Relaxed crystal structures

Ca2MgZn2 (Immm), relaxed in r2SCAN:
{"group": "Immm", "cell": {"a": 4.626, "b": 5.98, "c": 9.024}, "sites": [["Ca", "4i", 0, 0, 0.2946], ["Mg", "2b", 0, 0.5, 0.5], ["Zn", "4g", 0, 0.2883, 0]]}

CaMg4Zn2 (Cmmm), relaxed in r2SCAN:
{"group": "Cmmm", "cell": {"a": 4.255, "b": 16.637, "c": 4.424}, "sites": [["Ca", "2a", 0, 0, 0], ["Mg", "4i", 0, 0.3226, 0], ["Mg", "4j", 0, 0.1796, 0.5], ["Zn", "4j", 0, 0.4264, 0.5]]}

CaMg4Zn2 (I4/mmm), relaxed in r2SCAN:
{"group": "I4/mmm", "cell": {"a": 7.287, "c": 5.621}, "sites": [["Ca", "2a", 0, 0, 0], ["Zn", "4d", 0, 0.5, 0.25], ["Mg", "8h", 0.3039, 0.3039, 0]]}

AgZnGa (F-43m), relaxed in r2SCAN:
{"group": "F-43m", "cell": {"a": 6.058}, "sites": [["Ag", "4a", 0, 0, 0], ["Zn", "4c", 0.25, 0.25, 0.25], ["Ga", "4d", 0.75, 0.75, 0.75]]}
